Relaxed structures: Nb8Pd

One point defect at a time was put into Nb8Pd: Pd-on-Nb antisite (8-fold site); Nb vacancy (14-fold site). The perfect cell has 27 atoms. Its lattice was held, and the atoms relaxed.

Nb8Pd (I4/mmm), relaxed in r2SCAN+SOC:
{"group": "I4/mmm", "cell": {"a": 9.731, "c": 3.357}, "sites": [["Nb", "8h", 0.1665, 0.1665, 0.5], ["Nb", "8i", 0, 0.3304, 0], ["Pd", "2a", 0, 0, 0]]}

A neutral Pd-on-Nb antisite (8-fold site) in Nb8Pd (I4/mmm), 27-atom cell, relaxed in r2SCAN:
{"group": "Fmm2", "cell": {"a": 10.069, "b": 13.764, "c": 13.764}, "sites": [["Nb", "4a", 0, 0, 0.3342], ["Nb", "8c", 0, 0.1611, 0.1644], ["Nb", "8c", 0, 0.1655, 0.831], ["Nb", "8c", 0, 0.1667, 0.5023], ["Nb", "8d", 0.1673, 0, 0.8323], ["Nb", "8d", 0.1676, 0, 0.4997], ["Nb", "16e", 0.1657, 0.1679, 0.6666], ["Nb", "16e", 0.1662, 0.1644, 0.002], ["Nb", "16e", 0.1666, 0.1661, 0.3334], ["Pd", "4a", 0, 0, 0.6656], ["Pd", "4a", 0, 0, 0.9955], ["Pd", "8d", 0.1684, 0, 0.1688]]}

A neutral Pd-on-Nb antisite (8-fold site) in Nb8Pd (I4/mmm), 27-atom cell, relaxed in PBEsol:
{"group": "Fmm2", "cell": {"a": 9.96, "b": 13.66, "c": 13.66}, "sites": [["Nb", "4a", 0, 0, 0.3339], ["Nb", "8c", 0, 0.1615, 0.1644], ["Nb", "8c", 0, 0.1652, 0.8314], ["Nb", "8c", 0, 0.1664, 0.5022], ["Nb", "8d", 0.1668, 0, 0.8323], ["Nb", "8d", 0.1682, 0, 0.4997], ["Nb", "16e", 0.166, 0.1676, 0.6664], ["Nb", "16e", 0.1662, 0.1646, 0.002], ["Nb", "16e", 0.1667, 0.1661, 0.3333], ["Pd", "4a", 0, 0, 0.6654], ["Pd", "4a", 0, 0, 0.9962], ["Pd", "8d", 0.1678, 0, 0.1689]]}

A neutral Pd-on-Nb antisite (8-fold site) in Nb8Pd (I4/mmm), 27-atom cell, relaxed in r2SCAN+SOC:
{"group": "Fmm2", "cell": {"a": 10.071, "b": 13.762, "c": 13.762}, "sites": [["Nb", "4a", 0, 0, 0.3342], ["Nb", "8c", 0, 0.161, 0.1644], ["Nb", "8c", 0, 0.1654, 0.8309], ["Nb", "8c", 0, 0.1667, 0.5024], ["Nb", "8d", 0.1671, 0, 0.8323], ["Nb", "8d", 0.1677, 0, 0.4995], ["Nb", "16e", 0.1657, 0.1679, 0.6666], ["Nb", "16e", 0.1662, 0.1643, 0.002], ["Nb", "16e", 0.1666, 0.166, 0.3333], ["Pd", "4a", 0, 0, 0.6654], ["Pd", "4a", 0, 0, 0.9956], ["Pd", "8d", 0.1685, 0, 0.1688]]}

A neutral Nb vacancy (14-fold site) in Nb8Pd (I4/mmm), 27-atom cell, relaxed in r2SCAN (doubtful: the result may have an error that comes from the set-up or the analysis):
{"group": "Imm2", "cell": {"a": 9.733, "b": 10.069, "c": 9.733}, "sites": [["Nb", "2b", 0, 0.5, 0.3272], ["Nb", "4c", 0.1557, 0, 0.1638], ["Nb", "4c", 0.1666, 0, 0.8402], ["Nb", "4c", 0.172, 0, 0.4993], ["Nb", "4d", 0, 0.1631, 0.6715], ["Nb", "4d", 0, 0.1698, 0.3337], ["Nb", "8e", 0.1637, 0.336, 0.5027], ["Nb", "8e", 0.1645, 0.3434, 0.8253], ["Nb", "8e", 0.1702, 0.3324, 0.1687], ["Pd", "2b", 0, 0.5, 0.0021], ["Pd", "4d", 0, 0.1812, 0.9986]]}

A neutral Nb vacancy (14-fold site) in Nb8Pd (I4/mmm), 27-atom cell, relaxed in PBEsol (doubtful: the result may have an error that comes from the set-up or the analysis):
{"group": "Imm2", "cell": {"a": 9.659, "b": 9.96, "c": 9.659}, "sites": [["Nb", "2b", 0, 0.5, 0.328], ["Nb", "4c", 0.1562, 0, 0.1636], ["Nb", "4c", 0.1663, 0, 0.84], ["Nb", "4c", 0.172, 0, 0.4992], ["Nb", "4d", 0, 0.1636, 0.6708], ["Nb", "4d", 0, 0.1698, 0.3337], ["Nb", "8e", 0.1641, 0.3357, 0.5027], ["Nb", "8e", 0.1642, 0.3431, 0.8254], ["Nb", "8e", 0.17, 0.3327, 0.1688], ["Pd", "2b", 0, 0.5, 0.0031], ["Pd", "4d", 0, 0.1811, 0.9984]]}

A neutral Nb vacancy (14-fold site) in Nb8Pd (I4/mmm), 27-atom cell, relaxed in r2SCAN+SOC (doubtful: the result may have an error that comes from the set-up or the analysis):
{"group": "Imm2", "cell": {"a": 9.731, "b": 10.071, "c": 9.731}, "sites": [["Nb", "2a", 0, 0, 0.3272], ["Nb", "4c", 0.1555, 0.5, 0.1637], ["Nb", "4c", 0.1664, 0.5, 0.8403], ["Nb", "4c", 0.1721, 0.5, 0.4992], ["Nb", "4d", 0, 0.3302, 0.3337], ["Nb", "4d", 0, 0.3368, 0.6714], ["Nb", "8e", 0.1638, 0.164, 0.5027], ["Nb", "8e", 0.1645, 0.1567, 0.8253], ["Nb", "8e", 0.1702, 0.1676, 0.1687], ["Pd", "2a", 0, 0, 0.002], ["Pd", "4d", 0, 0.3188, 0.9986]]}
